Relaxed structures from a DFT study of Co(CH2CHCH) adsorbed on Si-terminated CoSi2(111)

They can include metastable forms and reference structures, such as a clean host or a free molecule. Learned potentials proposed many of the starting structures, and made any amorphous part.

A slab (C3Co37H4Si72), relaxed in rev-vdW-DF2 with the first 54 atoms held:
116
Lattice="11.3475 0 0 -5.6737 9.8272 0 0 0 27.5" pbc="T T F"
Si 0 2.184 6
Si 3.783 2.184 6
Si 7.565 2.184 6
Si -1.891 5.46 6
Si 1.891 5.46 6
Si 5.674 5.46 6
Si -3.782 8.735 6
Si 0 8.735 6
Si 3.783 8.735 6
Co 1.891 1.092 6.772
Co 5.674 1.092 6.772
Co 9.456 1.092 6.772
Co 0 4.368 6.772
Co 3.783 4.368 6.772
Co 7.565 4.368 6.772
Co -1.891 7.643 6.772
Co 1.891 7.643 6.772
Co 5.674 7.643 6.772
Si 0 0 7.544
Si 3.783 0 7.544
Si 7.565 0 7.544
Si -1.891 3.276 7.544
Si 1.891 3.276 7.544
Si 5.674 3.276 7.544
Si -3.783 6.552 7.544
Si 0 6.552 7.544
Si 3.783 6.552 7.544
Si 1.891 1.092 9.088
Si 5.674 1.092 9.088
Si 9.456 1.092 9.088
Si 0 4.368 9.088
Si 3.783 4.368 9.088
Si 7.565 4.368 9.088
Si -1.891 7.643 9.088
Si 1.891 7.643 9.088
Si 5.674 7.643 9.088
Co 0 0 9.861
Co 3.783 0 9.861
Co 7.565 0 9.861
Co -1.891 3.276 9.861
Co 1.891 3.276 9.861
Co 5.674 3.276 9.861
Co -3.783 6.552 9.861
Co 0 6.552 9.861
Co 3.783 6.552 9.861
Si 0 2.184 10.633
Si 3.783 2.184 10.633
Si 7.565 2.184 10.633
Si -1.891 5.46 10.633
Si 1.891 5.46 10.633
Si 5.674 5.46 10.633
Si -3.782 8.735 10.633
Si 0 8.735 10.633
Si 3.783 8.735 10.633
Si -1.856 3.254 12.196
Si 1.918 3.263 12.197
Si 5.702 3.255 12.192
Si -3.752 6.535 12.191
Si 0.026 6.538 12.172
Si 3.804 6.537 12.197
Si -5.647 9.807 12.194
Si -1.864 9.815 12.18
Si 1.922 9.81 12.181
Co 0.032 2.16 12.945
Co 3.803 2.168 12.943
Co 7.595 2.163 12.942
Co -1.863 5.443 12.947
Co 5.697 5.446 12.932
Co -3.752 8.725 12.94
Co 0.026 8.728 12.926
Co 3.802 8.725 12.946
Co 1.906 5.453 12.956
Si 1.917 1.073 13.734
Si 5.694 1.091 13.718
Si 9.479 1.079 13.726
Si 7.58 4.349 13.698
Si 0.021 4.353 13.711
Si 3.795 4.358 13.703
Si -1.875 7.625 13.701
Si 1.914 7.63 13.722
Si 5.694 7.636 13.7
Si 5.694 5.438 15.248
Si 0.01 8.713 15.155
Si 0.032 2.137 15.256
Si 3.812 2.17 15.254
Si 7.582 2.15 15.256
Si -1.88 5.423 15.259
Si 1.888 5.473 15.288
Si -3.737 8.7 15.259
Si 3.78 8.712 15.265
Co 5.698 1.068 16.028
Co 9.479 1.06 16.049
Co 0.02 4.321 16.014
Co 7.579 4.334 15.999
Co 3.784 4.355 16
Co -1.834 7.6 16.002
Co 5.697 7.635 15.992
Co 1.866 7.66 16.033
Co 1.931 1.05 16.062
Si 3.81 6.546 16.635
Si 1.91 3.241 16.676
Si 5.677 3.268 16.665
Si 9.467 3.251 16.671
Si 7.577 6.523 16.656
Si -5.651 9.804 16.693
Si 3.798 0.023 16.758
Si 7.614 0.062 16.841
Si -0.058 6.413 16.886
Co 0.015 8.766 17.466
C 0.581 7.001 18.54
H 1.596 6.664 18.782
H -2.059 7.968 18.895
C -1.214 8.607 19.161
C 0.064 8.025 19.37
H -1.474 9.491 19.747
H 0.734 8.468 20.115

A slab (C3Co37H4Si72), relaxed in rev-vdW-DF2 with the first 54 atoms held:
116
Lattice="11.3475 0 0 -5.6737 9.8272 0 0 0 27.5" pbc="T T F"
Si 0 2.184 6
Si 3.783 2.184 6
Si 7.565 2.184 6
Si -1.891 5.46 6
Si 1.891 5.46 6
Si 5.674 5.46 6
Si -3.782 8.735 6
Si 0 8.735 6
Si 3.783 8.735 6
Co 1.891 1.092 6.772
Co 5.674 1.092 6.772
Co 9.456 1.092 6.772
Co 0 4.368 6.772
Co 3.783 4.368 6.772
Co 7.565 4.368 6.772
Co -1.891 7.643 6.772
Co 1.891 7.643 6.772
Co 5.674 7.643 6.772
Si 0 0 7.544
Si 3.783 0 7.544
Si 7.565 0 7.544
Si -1.891 3.276 7.544
Si 1.891 3.276 7.544
Si 5.674 3.276 7.544
Si -3.783 6.552 7.544
Si 0 6.552 7.544
Si 3.783 6.552 7.544
Si 1.891 1.092 9.088
Si 5.674 1.092 9.088
Si 9.456 1.092 9.088
Si 0 4.368 9.088
Si 3.783 4.368 9.088
Si 7.565 4.368 9.088
Si -1.891 7.643 9.088
Si 1.891 7.643 9.088
Si 5.674 7.643 9.088
Co 0 0 9.861
Co 3.783 0 9.861
Co 7.565 0 9.861
Co -1.891 3.276 9.861
Co 1.891 3.276 9.861
Co 5.674 3.276 9.861
Co -3.783 6.552 9.861
Co 0 6.552 9.861
Co 3.783 6.552 9.861
Si 0 2.184 10.633
Si 3.783 2.184 10.633
Si 7.565 2.184 10.633
Si -1.891 5.46 10.633
Si 1.891 5.46 10.633
Si 5.674 5.46 10.633
Si -3.782 8.735 10.633
Si 0 8.735 10.633
Si 3.783 8.735 10.633
Si -1.861 3.257 12.191
Si 1.911 3.27 12.176
Si 5.702 3.261 12.19
Si -3.749 6.517 12.195
Si 0.022 6.53 12.182
Si 3.81 6.534 12.184
Si -5.646 9.817 12.195
Si -1.873 9.813 12.188
Si 1.922 9.808 12.189
Co 3.8 2.183 12.939
Co 7.59 2.17 12.931
Co 5.693 5.44 12.941
Co 1.908 5.454 12.941
Co -3.761 8.703 12.938
Co 0.016 8.72 12.929
Co 3.814 8.719 12.942
Co 0.028 2.18 12.959
Co -1.854 5.435 12.967
Si 1.914 1.077 13.673
Si 5.691 1.084 13.694
Si 9.482 1.084 13.713
Si 3.805 4.351 13.732
Si 7.582 4.357 13.721
Si -1.868 7.625 13.717
Si 5.689 7.62 13.722
Si 1.909 7.652 13.709
Si 0.015 4.342 13.767
Si 7.585 2.164 15.234
Si 1.884 5.414 15.15
Si -3.764 8.662 15.244
Si 0.032 8.74 15.223
Si 0.045 2.198 15.296
Si 3.799 2.174 15.261
Si -1.847 5.417 15.289
Si 5.662 5.416 15.262
Si 3.805 8.716 15.258
Co 1.921 1.013 15.939
Co 5.692 1.081 15.997
Co 9.493 1.082 16.013
Co 7.581 4.349 16.023
Co -1.86 7.604 16.033
Co 1.922 7.643 16.016
Co 5.675 7.589 16.045
Co 3.754 4.35 16.058
Co 0.024 4.328 16.192
Si -1.864 9.792 16.643
Si 5.692 9.782 16.646
Si 7.588 0.009 16.653
Si 9.429 3.233 16.705
Si 5.678 3.261 16.677
Si -3.767 6.526 16.691
Si 0.001 6.693 16.787
Si 1.985 3.109 16.885
Si 3.821 6.565 16.858
Co 1.821 5.526 17.379
C 0.054 4.807 18.117
H -0.737 5.397 18.616
C 1.699 2.981 18.769
C 1.121 4.357 18.951
H 1.008 2.174 19.067
H 2.659 2.849 19.289
H 1.236 4.834 19.936

A slab (C3Co37H4Si72), relaxed in rev-vdW-DF2 with the first 54 atoms held:
116
Lattice="11.3475 0 0 -5.6737 9.8272 0 0 0 27.5" pbc="T T F"
Si 0 2.184 6
Si 3.783 2.184 6
Si 7.565 2.184 6
Si -1.891 5.46 6
Si 1.891 5.46 6
Si 5.674 5.46 6
Si -3.782 8.735 6
Si 0 8.735 6
Si 3.783 8.735 6
Co 1.891 1.092 6.772
Co 5.674 1.092 6.772
Co 9.456 1.092 6.772
Co 0 4.368 6.772
Co 3.783 4.368 6.772
Co 7.565 4.368 6.772
Co -1.891 7.643 6.772
Co 1.891 7.643 6.772
Co 5.674 7.643 6.772
Si 0 0 7.544
Si 3.783 0 7.544
Si 7.565 0 7.544
Si -1.891 3.276 7.544
Si 1.891 3.276 7.544
Si 5.674 3.276 7.544
Si -3.783 6.552 7.544
Si 0 6.552 7.544
Si 3.783 6.552 7.544
Si 1.891 1.092 9.088
Si 5.674 1.092 9.088
Si 9.456 1.092 9.088
Si 0 4.368 9.088
Si 3.783 4.368 9.088
Si 7.565 4.368 9.088
Si -1.891 7.643 9.088
Si 1.891 7.643 9.088
Si 5.674 7.643 9.088
Co 0 0 9.861
Co 3.783 0 9.861
Co 7.565 0 9.861
Co -1.891 3.276 9.861
Co 1.891 3.276 9.861
Co 5.674 3.276 9.861
Co -3.783 6.552 9.861
Co 0 6.552 9.861
Co 3.783 6.552 9.861
Si 0 2.184 10.633
Si 3.783 2.184 10.633
Si 7.565 2.184 10.633
Si -1.891 5.46 10.633
Si 1.891 5.46 10.633
Si 5.674 5.46 10.633
Si -3.782 8.735 10.633
Si 0 8.735 10.633
Si 3.783 8.735 10.633
Si -1.871 3.266 12.179
Si 1.924 3.255 12.182
Si 5.707 3.259 12.194
Si -3.751 6.537 12.198
Si 0.019 6.532 12.193
Si 3.817 6.528 12.194
Si -5.64 9.811 12.184
Si -1.867 9.813 12.182
Si 1.915 9.815 12.191
Co 0.017 2.179 12.922
Co 3.814 2.174 12.944
Co 7.596 2.174 12.945
Co 1.914 5.438 12.939
Co 0.014 8.722 12.934
Co 3.809 8.72 12.934
Co -1.87 5.439 12.954
Co 5.71 5.44 12.95
Co -3.756 8.72 12.959
Si 1.924 1.079 13.709
Si 5.699 1.08 13.708
Si 9.473 1.076 13.717
Si 0.019 4.365 13.733
Si 3.806 4.356 13.717
Si 7.592 4.351 13.748
Si -1.871 7.629 13.724
Si 1.909 7.628 13.694
Si 5.698 7.631 13.715
Si 0.055 2.166 15.151
Si 1.898 5.447 15.245
Si 0.043 8.706 15.237
Si 3.792 8.724 15.237
Si 3.819 2.14 15.253
Si 7.597 2.162 15.262
Si -1.863 5.447 15.273
Si 5.715 5.434 15.268
Si -3.731 8.761 15.286
Co 1.914 1.13 16.038
Co 5.696 1.055 16.005
Co 9.494 1.102 16.033
Co 3.809 4.347 16.026
Co -1.865 7.644 16.032
Co 1.927 7.617 16.001
Co 5.711 7.631 16.023
Co -0.001 4.331 16.061
Co 7.619 4.332 16.08
Si 5.697 3.249 16.677
Si 1.919 3.373 16.733
Si -3.759 6.536 16.689
Si 0.019 6.542 16.667
Si 3.818 6.537 16.667
Si 1.917 9.809 16.66
Si 5.61 9.758 16.686
Si -1.849 9.787 16.847
Si 9.456 3.258 16.907
Co 0.089 2.085 17.474
C 2.729 1.016 17.943
H 3.296 1.91 18.267
C 1.479 0.86 18.688
H -4.565 9.666 18.853
C 0.862 1.926 19.387
H 1.447 2.813 19.639
H 0.029 1.704 20.059

A slab (C3Co37H4Si72), relaxed in rev-vdW-DF2 with the first 54 atoms held:
116
Lattice="11.3475 0 0 -5.6737 9.8272 0 0 0 27.5" pbc="T T F"
Si 0 2.184 6
Si 3.783 2.184 6
Si 7.565 2.184 6
Si -1.891 5.46 6
Si 1.891 5.46 6
Si 5.674 5.46 6
Si -3.782 8.735 6
Si 0 8.735 6
Si 3.783 8.735 6
Co 1.891 1.092 6.772
Co 5.674 1.092 6.772
Co 9.456 1.092 6.772
Co 0 4.368 6.772
Co 3.783 4.368 6.772
Co 7.565 4.368 6.772
Co -1.891 7.643 6.772
Co 1.891 7.643 6.772
Co 5.674 7.643 6.772
Si 0 0 7.544
Si 3.783 0 7.544
Si 7.565 0 7.544
Si -1.891 3.276 7.544
Si 1.891 3.276 7.544
Si 5.674 3.276 7.544
Si -3.783 6.552 7.544
Si 0 6.552 7.544
Si 3.783 6.552 7.544
Si 1.891 1.092 9.088
Si 5.674 1.092 9.088
Si 9.456 1.092 9.088
Si 0 4.368 9.088
Si 3.783 4.368 9.088
Si 7.565 4.368 9.088
Si -1.891 7.643 9.088
Si 1.891 7.643 9.088
Si 5.674 7.643 9.088
Co 0 0 9.861
Co 3.783 0 9.861
Co 7.565 0 9.861
Co -1.891 3.276 9.861
Co 1.891 3.276 9.861
Co 5.674 3.276 9.861
Co -3.783 6.552 9.861
Co 0 6.552 9.861
Co 3.783 6.552 9.861
Si 0 2.184 10.633
Si 3.783 2.184 10.633
Si 7.565 2.184 10.633
Si -1.891 5.46 10.633
Si 1.891 5.46 10.633
Si 5.674 5.46 10.633
Si -3.782 8.735 10.633
Si 0 8.735 10.633
Si 3.783 8.735 10.633
Si -1.87 3.26 12.19
Si 1.919 3.251 12.19
Si 5.703 3.269 12.195
Si -3.764 6.541 12.177
Si 0.021 6.54 12.189
Si 3.812 6.538 12.188
Si -5.653 9.807 12.181
Si -1.871 9.806 12.186
Si 1.924 9.804 12.195
Co 0.017 2.162 12.938
Co 3.813 2.161 12.937
Co 7.591 2.162 12.944
Co 1.911 5.445 12.92
Co -1.878 5.455 12.942
Co -3.773 8.722 12.938
Co 0.018 8.724 12.938
Co 5.701 5.463 12.968
Co 3.818 8.718 12.964
Si 1.911 1.088 13.718
Si 5.694 1.076 13.722
Si 9.476 1.077 13.73
Si 0.015 4.354 13.692
Si 3.801 4.355 13.695
Si 7.586 4.356 13.7
Si -1.871 7.628 13.719
Si 1.909 7.631 13.704
Si 5.684 7.625 13.774
Si 0.035 2.162 15.243
Si 1.886 5.422 15.217
Si -3.811 8.676 15.161
Si 7.59 2.129 15.255
Si 3.8 2.161 15.255
Si -1.868 5.452 15.262
Si 5.7 5.457 15.289
Si 0.008 8.708 15.251
Si 3.814 8.71 15.275
Co 1.93 1.062 16.029
Co 5.686 1.06 16.04
Co 0.009 4.339 15.993
Co 7.584 4.308 15.988
Co 3.798 4.356 15.986
Co -1.899 7.64 16.026
Co 1.912 7.613 16
Co 9.481 1.053 16.055
Co 5.679 7.612 16.175
Si 3.77 6.511 16.645
Si -1.871 3.246 16.673
Si 1.91 3.265 16.655
Si 5.676 3.253 16.666
Si 0.015 6.532 16.659
Si 1.897 9.793 16.688
Si 3.844 0.015 16.817
Si 0.005 0.139 16.818
Si -3.683 6.395 16.833
Co -3.825 8.782 17.389
C 5.06 7.343 18.253
C -3.753 7.109 18.546
H 4.266 8.033 18.585
H 4.855 6.34 18.686
C 6.395 7.81 18.801
H -2.927 7.093 19.261
H 6.313 8.421 19.712

A slab (C3Co37H4Si72), relaxed in rev-vdW-DF2 with the first 54 atoms held:
116
Lattice="11.3475 0 0 -5.6737 9.8272 0 0 0 27.5" pbc="T T F"
Si 0 2.184 6
Si 3.783 2.184 6
Si 7.565 2.184 6
Si -1.891 5.46 6
Si 1.891 5.46 6
Si 5.674 5.46 6
Si -3.782 8.735 6
Si 0 8.735 6
Si 3.783 8.735 6
Co 1.891 1.092 6.772
Co 5.674 1.092 6.772
Co 9.456 1.092 6.772
Co 0 4.368 6.772
Co 3.783 4.368 6.772
Co 7.565 4.368 6.772
Co -1.891 7.643 6.772
Co 1.891 7.643 6.772
Co 5.674 7.643 6.772
Si 0 0 7.544
Si 3.783 0 7.544
Si 7.565 0 7.544
Si -1.891 3.276 7.544
Si 1.891 3.276 7.544
Si 5.674 3.276 7.544
Si -3.783 6.552 7.544
Si 0 6.552 7.544
Si 3.783 6.552 7.544
Si 1.891 1.092 9.088
Si 5.674 1.092 9.088
Si 9.456 1.092 9.088
Si 0 4.368 9.088
Si 3.783 4.368 9.088
Si 7.565 4.368 9.088
Si -1.891 7.643 9.088
Si 1.891 7.643 9.088
Si 5.674 7.643 9.088
Co 0 0 9.861
Co 3.783 0 9.861
Co 7.565 0 9.861
Co -1.891 3.276 9.861
Co 1.891 3.276 9.861
Co 5.674 3.276 9.861
Co -3.783 6.552 9.861
Co 0 6.552 9.861
Co 3.783 6.552 9.861
Si 0 2.184 10.633
Si 3.783 2.184 10.633
Si 7.565 2.184 10.633
Si -1.891 5.46 10.633
Si 1.891 5.46 10.633
Si 5.674 5.46 10.633
Si -3.782 8.735 10.633
Si 0 8.735 10.633
Si 3.783 8.735 10.633
Si -1.854 3.261 12.194
Si 1.922 3.264 12.174
Si 5.702 3.261 12.192
Si -3.75 6.531 12.194
Si 0.025 6.536 12.18
Si 3.815 6.536 12.183
Si -5.639 9.814 12.196
Si -1.867 9.81 12.194
Si 1.922 9.809 12.194
Co 3.806 2.172 12.944
Co 7.592 2.171 12.934
Co -1.859 5.447 12.946
Co 5.7 5.447 12.939
Co 1.914 5.453 12.928
Co -3.757 8.713 12.945
Co 0.019 8.717 12.943
Co 3.817 8.72 12.943
Co 0.036 2.176 12.954
Si 1.915 1.08 13.705
Si 5.696 1.078 13.7
Si 9.483 1.082 13.703
Si 0.022 4.354 13.723
Si 3.808 4.352 13.707
Si 7.588 4.36 13.706
Si -1.87 7.627 13.727
Si 1.913 7.648 13.712
Si 5.695 7.625 13.728
Si 1.929 5.467 15.162
Si 0.045 2.193 15.286
Si 3.808 2.168 15.263
Si 7.594 2.169 15.251
Si -1.84 5.437 15.262
Si 5.677 5.428 15.254
Si -3.759 8.687 15.253
Si 0.032 8.711 15.259
Si 3.799 8.719 15.259
Co 1.917 1.042 16.003
Co 5.697 1.075 15.997
Co 9.496 1.082 16.001
Co 3.765 4.343 16.012
Co 0.074 4.374 16.027
Co 7.59 4.364 16.003
Co 1.914 7.63 16.017
Co -1.862 7.615 16.05
Co 5.685 7.61 16.051
Si 7.59 0.001 16.661
Si -1.869 3.273 16.651
Si 5.687 3.265 16.663
Si -3.765 6.535 16.691
Si -5.656 9.8 16.672
Si -1.865 9.805 16.669
Si -0.02 6.588 16.828
Si 3.818 6.56 16.762
Si 1.946 3.126 16.902
Co 1.887 5.503 17.482
C 1.592 3.79 18.597
H 0.578 3.728 19.009
H 3.607 4.496 19.163
C 2.532 4.699 19.192
C 2.06 5.981 19.543
H 1.021 6.12 19.849
H 2.761 6.753 19.864
